Relaxed structures: Fm-3m VH2(111) on Fm-3m Rh(111)

7 cells of VH2(111) on 9 of Rh(111), with [12-3] along [10-1]; the film is strained by +2.9% and +2.9% in the plane and −1.7% along its normal. The learned potential PET-MAD placed the film on the substrate, for up to three pairs of terminations. DFT then relaxed up to 6 Å on each side of the interface, with the rest of the substrate held and the rest of the film rigid, and the same atoms of each slab alone.

The interface (56 H, 54 Rh and 28 V atoms), relaxed in r2SCAN+rVV10:
138
Lattice="8.0494 0 0 -4.0247 6.971 0 0 0 34.56" pbc="T T F"
Rh 1.344 0.774 6.857
Rh 4.027 0.774 6.857
Rh 6.71 0.774 6.857
Rh 0.002 3.098 6.857
Rh 2.685 3.098 6.857
Rh 5.368 3.098 6.857
Rh -1.339 5.421 6.857
Rh 1.344 5.421 6.857
Rh 4.027 5.421 6.857
Rh 0.001 1.547 8.996
Rh 2.684 1.547 8.996
Rh 5.367 1.547 8.996
Rh -1.341 3.87 8.996
Rh 1.342 3.87 8.996
Rh 4.026 3.87 8.996
Rh -2.682 6.194 8.996
Rh 0.001 6.194 8.996
Rh 2.684 6.194 8.996
Rh 0.006 0.005 11.159
Rh 2.689 0.005 11.159
Rh 5.372 0.005 11.159
Rh -1.336 2.328 11.159
Rh 1.348 2.328 11.159
Rh 4.031 2.328 11.159
Rh -2.677 4.652 11.159
Rh 0.006 4.652 11.159
Rh 2.689 4.652 11.159
Rh 1.347 0.768 13.349
Rh 4.035 0.785 13.345
Rh -1.32 5.414 13.349
Rh 1.354 5.423 13.349
Rh 6.715 0.779 13.361
Rh 0.009 3.089 13.364
Rh 2.692 3.093 13.35
Rh 5.388 3.098 13.362
Rh 4.045 5.415 13.352
Rh 2.635 1.564 15.522
Rh 1.318 3.901 15.526
Rh 4.001 3.879 15.531
Rh -2.684 6.19 15.53
Rh -0.008 6.243 15.526
Rh 2.675 6.206 15.527
Rh -0.03 1.548 15.564
Rh 5.336 1.578 15.555
Rh -1.346 3.892 15.56
Rh 5.397 0.029 17.746
Rh 3.97 2.325 17.73
Rh 1.272 2.398 17.748
Rh -0.035 4.706 17.737
Rh -4.023 6.97 17.723
Rh 2.654 0.03 17.759
Rh 5.32 4.611 17.758
Rh 2.651 4.663 17.76
Rh 6.681 2.342 17.88
H 5.476 0.978 19.366
H 0.45 1.953 19.373
H 3.339 3.01 19.379
H -1.902 4.077 19.375
H 0.933 4.91 19.38
H 3.789 6.057 19.385
H 2.68 0.016 19.502
V 7.182 0.704 19.986
V 2.199 1.684 19.993
V 5.051 2.75 19.99
V -0.167 3.568 19.985
V 2.691 4.661 20.039
V -2.534 5.73 19.997
V 0.343 6.554 19.982
H 0.926 0.412 20.579
H 3.908 1.332 20.575
H -1.344 2.338 20.623
H 1.563 3.311 20.606
H 4.418 4.368 20.609
H -0.806 5.258 20.579
H 2.076 6.306 20.603
H 7.26 0.675 21.822
H 2.107 1.663 21.817
H 4.985 2.685 21.822
H -0.186 3.649 21.822
H -2.49 5.665 21.821
H 0.368 6.652 21.812
H 2.677 4.66 21.885
V 0.939 0.347 22.385
V 3.834 1.355 22.383
V -1.347 2.339 22.399
V 1.536 3.309 22.411
V 4.417 4.346 22.412
V -0.764 5.311 22.384
V 2.079 6.323 22.407
H 2.68 0.013 22.943
H 5.548 1.016 22.942
H 0.373 1.996 22.944
H 3.267 3.004 22.949
H -1.911 3.996 22.945
H 0.95 4.978 22.947
H 3.817 5.998 22.947
H 0.943 0.339 24.2
H 3.818 1.334 24.2
H 6.693 2.33 24.2
H 1.518 3.326 24.2
H 4.393 4.322 24.2
H -0.782 5.318 24.2
H 2.093 6.314 24.2
V 2.668 0.008 24.752
V 5.543 1.003 24.752
V 0.368 1.999 24.752
V 3.243 2.995 24.752
V -1.932 3.991 24.752
V 0.943 4.987 24.752
V 3.818 5.983 24.752
H 7.267 0.669 25.308
H 2.093 1.665 25.308
H 4.967 2.661 25.308
H -0.207 3.657 25.308
H 2.667 4.653 25.308
H -2.507 5.649 25.308
H 0.368 6.645 25.308
H 5.544 0.99 26.585
H 0.369 1.985 26.585
H 3.244 2.981 26.585
H -1.931 3.977 26.585
H 0.944 4.973 26.585
H 3.819 5.969 26.585
H -1.356 6.965 26.585
V 7.27 0.656 27.047
V 2.095 1.651 27.047
V 4.97 2.647 27.047
V -0.204 3.643 27.047
V 2.671 4.639 27.047
V -2.504 5.635 27.047
V 0.371 6.631 27.047
H 0.946 0.322 27.774
H 3.821 1.318 27.774
H 6.695 2.314 27.774
H 1.521 3.309 27.774
H 4.396 4.305 27.774
H -0.779 5.301 27.774
H 2.096 6.297 27.774

The strained slab of Fm-3m VH2(111) alone (56 H and 28 V atoms), relaxed in r2SCAN+rVV10:
84
Lattice="8.0494 0 0 -4.0247 6.971 0 0 0 21.6" pbc="T T F"
H 2.707 0.022 6.575
H 5.582 1.018 6.575
H 0.407 2.014 6.575
H 3.282 3.01 6.575
H -1.893 4.005 6.575
H 0.982 5.001 6.575
H 3.857 5.997 6.575
V 7.305 0.684 7.345
V 2.13 1.68 7.345
V 5.005 2.676 7.345
V -0.17 3.672 7.345
V 2.705 4.668 7.345
V -2.47 5.664 7.345
V 0.405 6.659 7.345
H 0.98 0.353 7.796
H 3.855 1.349 7.796
H -1.32 2.345 7.796
H 1.555 3.341 7.796
H 4.43 4.337 7.796
H -0.745 5.333 7.796
H 2.13 6.329 7.796
H 7.293 0.678 9.077
H 2.118 1.673 9.077
H 4.993 2.669 9.077
H -0.182 3.665 9.077
H 2.693 4.661 9.077
H -2.482 5.657 9.077
H 0.393 6.653 9.077
V 0.968 0.346 9.605
V 3.843 1.342 9.605
V -1.332 2.338 9.605
V 1.543 3.334 9.605
V 4.417 4.33 9.605
V -0.757 5.326 9.605
V 2.118 6.321 9.605
H 2.694 0.015 10.165
H 5.569 1.011 10.165
H 0.394 2.007 10.165
H 3.269 3.002 10.165
H -1.906 3.998 10.165
H 0.969 4.994 10.165
H 3.844 5.99 10.165
H 0.968 0.338 11.424
H 3.843 1.334 11.424
H -1.332 2.33 11.424
H 1.543 3.325 11.424
H 4.418 4.321 11.424
H -0.757 5.317 11.424
H 2.118 6.313 11.424
V 2.693 0.007 11.975
V 5.567 1.003 11.975
V 0.393 1.999 11.975
V 3.268 2.995 11.975
V -1.907 3.99 11.975
V 0.968 4.986 11.975
V 3.843 5.982 11.975
H 7.292 0.669 12.531
H 2.118 1.665 12.531
H 4.992 2.661 12.531
H -0.182 3.657 12.531
H 2.692 4.652 12.531
H -2.482 5.648 12.531
H 0.393 6.644 12.531
H 5.569 0.989 13.808
H 0.394 1.985 13.808
H 3.269 2.981 13.808
H -1.906 3.976 13.808
H 0.969 4.972 13.808
H 3.844 5.968 13.808
H -1.331 6.964 13.808
V 7.295 0.655 14.27
V 2.12 1.651 14.27
V 4.995 2.647 14.27
V -0.179 3.643 14.27
V 2.695 4.638 14.27
V -2.479 5.634 14.27
V 0.396 6.63 14.27
H 0.971 0.322 14.997
H 3.845 1.317 14.997
H -1.329 2.313 14.997
H 1.546 3.309 14.997
H 4.42 4.305 14.997
H -0.754 5.301 14.997
H 2.121 6.297 14.997
